Relaxed point defects in Zr3N4 (I-43d)

Each is one defect in a periodic cell, named by the atoms that it adds and removes. Nearby atoms may have rearranged, and its site needn't be the most stable one. Unless it was free, the lattice is the bulk crystal's, which may come from another functional.

One interstitial Ni atom (N32NiZr24, charge +2, atomic moments summing to 1.6 μB), loosely relaxed in r2SCAN:
57
Lattice="-6.7775 -6.7775 0 -6.7775 0 -6.7775 0 -6.7775 -6.7775" pbc="T T T"
N -13.074 -13.156 -13.143
N -8.935 -8.081 -12.285
Zr -9.314 -10.172 -11.883
Ni -7.648 -6.778 -11.864
N -11.381 -11.38 -11.398
Zr -6.676 -4.89 -10.856
N -7.202 -9.725 -10.618
N -6.299 -7.16 -10.582
Zr -11.833 -9.22 -10.143
Zr -8.584 -7.776 -9.951
N -9.709 -9.705 -9.705
N -10.637 -7.241 -9.695
N -3.856 -7.233 -9.729
Zr -10.207 -11.83 -9.424
N -7.991 -12.273 -8.995
N -8.044 -5.536 -8.906
N -5.532 -4.621 -8.927
Zr -7.558 -10.161 -8.474
Zr -5.931 -6.791 -8.472
Zr -7.702 -3.387 -8.474
N -12.31 -8.931 -8.022
N -5.528 -8.923 -8.041
N -7.991 -8.054 -7.952
Zr -3.402 -8.464 -7.628
Zr -10.208 -8.495 -7.523
N -9.712 -10.62 -7.237
N -10.634 -6.316 -7.218
N -3.855 -6.31 -7.247
N -9.718 -3.827 -7.231
Zr -1.8 -5.767 -6.997
Zr -5.083 -11.004 -6.776
Zr -8.482 -5.933 -6.771
Zr -5.058 -4.331 -6.807
N -7.25 -3.911 -6.359
N -7.21 -10.606 -6.326
N -6.311 -6.327 -6.328
Zr -6.677 -1.89 -6.1
Zr -6.779 -8.463 -5.933
N -4.624 -8.904 -5.552
N -8.936 -8.015 -5.54
N -4.607 -2.17 -5.549
Zr -11.053 -6.776 -5.087
Zr -4.221 -6.777 -5.086
Zr -2.531 -3.378 -5.062
N -2.168 -5.48 -4.654
N -8.939 -5.538 -4.628
N -4.622 -4.65 -4.62
Zr -6.782 -5.09 -4.236
N -7.249 -9.643 -3.809
N -6.311 -7.225 -3.843
Zr -8.48 -7.618 -3.4
Zr -5.077 -2.547 -3.397
N -2.938 -2.946 -2.936
Zr -3.403 -5.082 -2.544
N -5.527 -4.627 -2.131
Zr -5.93 -6.756 -1.701
N -1.265 -1.238 -1.263

One interstitial Ni atom (N32NiZr24, charge +4, atomic moments summing to 1.7 μB), loosely relaxed in r2SCAN:
57
Lattice="-6.7775 -6.7775 0 -6.7775 0 -6.7775 0 -6.7775 -6.7775" pbc="T T T"
N -13.107 -13.134 -13.131
N -8.918 -8.061 -12.234
Zr -9.314 -10.184 -11.876
Ni -7.635 -6.776 -11.863
N -11.381 -11.386 -11.406
Zr -6.664 -4.842 -10.874
N -7.196 -9.732 -10.623
N -6.33 -7.193 -10.594
Zr -11.828 -9.208 -10.131
Zr -8.59 -7.782 -9.927
N -9.709 -9.704 -9.709
N -10.642 -7.236 -9.697
N -3.874 -7.241 -9.736
Zr -10.214 -11.827 -9.43
N -7.984 -12.273 -9.007
N -8.049 -5.538 -8.916
N -5.538 -4.619 -8.937
Zr -7.556 -10.166 -8.471
Zr -5.944 -6.796 -8.472
Zr -7.71 -3.386 -8.471
N -12.315 -8.93 -8.012
N -5.532 -8.92 -8.044
N -7.982 -8.056 -7.94
Zr -3.409 -8.462 -7.637
Zr -10.214 -8.497 -7.517
N -3.864 -6.313 -7.251
N -9.713 -10.621 -7.235
N -10.653 -6.306 -7.212
N -9.708 -3.823 -7.226
Zr -1.812 -5.766 -7.02
Zr -5.073 -10.982 -6.783
Zr -8.485 -5.936 -6.78
Zr -5.056 -4.343 -6.818
N -7.257 -3.921 -6.359
N -7.2 -10.597 -6.321
N -6.309 -6.322 -6.33
Zr -6.665 -1.936 -6.077
Zr -6.772 -8.461 -5.921
N -4.596 -8.897 -5.559
N -8.942 -8.017 -5.544
N -4.604 -2.165 -5.543
Zr -11.033 -6.777 -5.086
Zr -4.218 -6.776 -5.086
Zr -2.536 -3.366 -5.066
N -2.143 -5.492 -4.713
N -8.943 -5.535 -4.626
N -4.597 -4.655 -4.613
Zr -6.774 -5.093 -4.248
N -7.254 -9.632 -3.807
N -6.308 -7.23 -3.84
Zr -8.483 -7.615 -3.391
Zr -5.067 -2.568 -3.389
N -2.927 -2.949 -2.941
Zr -3.409 -5.086 -2.534
N -5.532 -4.63 -2.128
Zr -5.945 -6.753 -1.699
N -1.27 -1.234 -1.254

One interstitial Ni atom (N32NiZr24), loosely relaxed in r2SCAN:
57
Lattice="-6.7775 -6.7775 0 -6.7775 0 -6.7775 0 -6.7775 -6.7775" pbc="T T T"
N -13.043 -13.126 -13.179
N -8.978 -8.074 -12.293
Zr -9.326 -10.158 -11.882
Ni -7.616 -6.776 -11.862
N -11.386 -11.388 -11.396
Zr -6.693 -4.916 -10.855
N -7.208 -9.729 -10.614
N -6.265 -7.2 -10.546
Zr -11.841 -9.226 -10.147
Zr -8.561 -7.776 -10.015
N -9.718 -9.712 -9.706
N -10.642 -7.246 -9.689
N -3.822 -7.227 -9.727
Zr -10.196 -11.839 -9.402
N -8 -12.275 -8.985
N -8.045 -5.526 -8.905
N -5.536 -4.62 -8.923
Zr -7.58 -10.164 -8.472
Zr -5.927 -6.796 -8.484
Zr -7.689 -3.387 -8.473
N -12.312 -8.929 -8.025
N -5.524 -8.926 -8.03
N -7.998 -8.053 -7.963
Zr -3.393 -8.461 -7.609
Zr -10.196 -8.487 -7.544
N -3.864 -6.304 -7.258
N -9.719 -10.615 -7.24
N -10.601 -6.324 -7.221
N -9.726 -3.828 -7.23
Zr -1.783 -5.773 -6.932
Zr -5.086 -11.022 -6.781
Zr -8.474 -5.93 -6.763
Zr -5.066 -4.325 -6.801
N -7.248 -3.901 -6.357
N -7.209 -10.6 -6.33
N -6.312 -6.326 -6.322
Zr -6.696 -1.859 -6.096
Zr -6.782 -8.466 -5.939
N -4.609 -2.163 -5.552
N -4.641 -8.91 -5.539
N -8.931 -8.016 -5.537
Zr -11.047 -6.776 -5.086
Zr -4.218 -6.775 -5.085
Zr -2.547 -3.392 -5.064
N -2.203 -5.477 -4.654
N -8.931 -5.535 -4.631
N -4.641 -4.64 -4.632
Zr -6.782 -5.086 -4.23
N -7.246 -9.651 -3.811
N -6.311 -7.226 -3.848
Zr -8.473 -7.622 -3.406
Zr -5.085 -2.529 -3.391
N -2.947 -2.946 -2.939
Zr -3.394 -5.088 -2.562
N -5.524 -4.624 -2.14
Zr -5.927 -6.751 -1.687
N -1.265 -1.247 -1.265

One interstitial Ni atom (N32NiZr24, charge +1, atomic moments summing to 0.9 μB), loosely relaxed in r2SCAN:
57
Lattice="-6.7775 -6.7775 0 -6.7775 0 -6.7775 0 -6.7775 -6.7775" pbc="T T T"
N -13.066 -13.123 -13.166
N -8.96 -8.084 -12.246
Zr -9.322 -10.177 -11.879
Ni -7.622 -6.784 -11.868
N -11.394 -11.391 -11.399
Zr -6.694 -4.898 -10.852
N -7.205 -9.722 -10.618
N -6.275 -7.203 -10.573
Zr -11.838 -9.22 -10.141
Zr -8.567 -7.776 -9.981
N -9.717 -9.711 -9.706
N -10.642 -7.248 -9.688
N -3.843 -7.235 -9.727
Zr -10.202 -11.838 -9.416
N -7.995 -12.268 -8.996
N -8.048 -5.529 -8.909
N -5.534 -4.622 -8.926
Zr -7.561 -10.16 -8.473
Zr -5.938 -6.798 -8.481
Zr -7.697 -3.387 -8.47
N -12.314 -8.932 -8.023
N -5.526 -8.924 -8.034
N -7.994 -8.055 -7.953
Zr -3.402 -8.463 -7.617
Zr -10.201 -8.486 -7.535
N -3.857 -6.308 -7.254
N -9.719 -10.614 -7.241
N -10.613 -6.316 -7.224
N -9.72 -3.82 -7.227
Zr -1.789 -5.755 -6.974
Zr -5.083 -11.013 -6.787
Zr -8.476 -5.928 -6.766
Zr -5.065 -4.331 -6.806
N -7.246 -3.907 -6.357
N -7.207 -10.602 -6.324
N -6.312 -6.328 -6.329
Zr -6.685 -1.879 -6.097
Zr -6.776 -8.464 -5.932
N -4.609 -2.164 -5.554
N -4.624 -8.906 -5.542
N -8.929 -8.013 -5.54
Zr -11.037 -6.778 -5.089
Zr -4.22 -6.77 -5.082
Zr -2.545 -3.384 -5.063
N -2.193 -5.479 -4.674
N -8.933 -5.544 -4.627
N -4.636 -4.639 -4.63
Zr -6.777 -5.089 -4.237
N -7.246 -9.646 -3.806
N -6.313 -7.224 -3.841
Zr -8.476 -7.622 -3.401
Zr -5.075 -2.539 -3.387
N -2.941 -2.948 -2.94
Zr -3.398 -5.087 -2.564
N -5.525 -4.624 -2.14
Zr -5.926 -6.75 -1.685
N -1.274 -1.242 -1.259

One interstitial Ni atom (N32NiZr24, charge +3, atomic moments summing to 2.4 μB), loosely relaxed in r2SCAN:
57
Lattice="-6.7775 -6.7775 0 -6.7775 0 -6.7775 0 -6.7775 -6.7775" pbc="T T T"
N -13.091 -13.127 -13.126
N -8.929 -8.054 -12.241
Zr -9.319 -10.182 -11.88
Ni -7.632 -6.775 -11.864
N -11.384 -11.38 -11.402
Zr -6.667 -4.845 -10.869
N -7.2 -9.733 -10.625
N -6.313 -7.198 -10.599
Zr -11.832 -9.207 -10.133
Zr -8.591 -7.784 -9.937
N -9.713 -9.705 -9.708
N -10.64 -7.236 -9.693
N -3.861 -7.238 -9.733
Zr -10.211 -11.829 -9.429
N -7.989 -12.274 -9.002
N -8.046 -5.54 -8.916
N -5.535 -4.623 -8.935
Zr -7.554 -10.165 -8.475
Zr -5.939 -6.798 -8.473
Zr -7.709 -3.388 -8.476
N -12.314 -8.929 -8.012
N -5.532 -8.92 -8.043
N -7.991 -8.056 -7.946
Zr -3.41 -8.462 -7.633
Zr -10.214 -8.499 -7.518
N -3.861 -6.314 -7.254
N -9.713 -10.622 -7.239
N -10.638 -6.313 -7.214
N -9.71 -3.822 -7.23
Zr -1.813 -5.764 -7.012
Zr -5.071 -10.987 -6.779
Zr -8.48 -5.936 -6.778
Zr -5.052 -4.344 -6.812
N -7.249 -3.914 -6.363
N -7.199 -10.594 -6.323
N -6.309 -6.324 -6.33
Zr -6.667 -1.927 -6.078
Zr -6.777 -8.455 -5.928
N -4.608 -8.902 -5.552
N -8.941 -8.019 -5.539
N -4.607 -2.17 -5.543
Zr -11.04 -6.775 -5.085
Zr -4.22 -6.775 -5.085
Zr -2.539 -3.368 -5.068
N -2.153 -5.497 -4.706
N -8.94 -5.531 -4.632
N -4.607 -4.648 -4.616
Zr -6.777 -5.094 -4.241
N -7.249 -9.636 -3.808
N -6.309 -7.226 -3.839
Zr -8.481 -7.615 -3.394
Zr -5.073 -2.562 -3.389
N -2.933 -2.951 -2.94
Zr -3.407 -5.089 -2.536
N -5.53 -4.632 -2.125
Zr -5.939 -6.755 -1.695
N -1.27 -1.235 -1.254
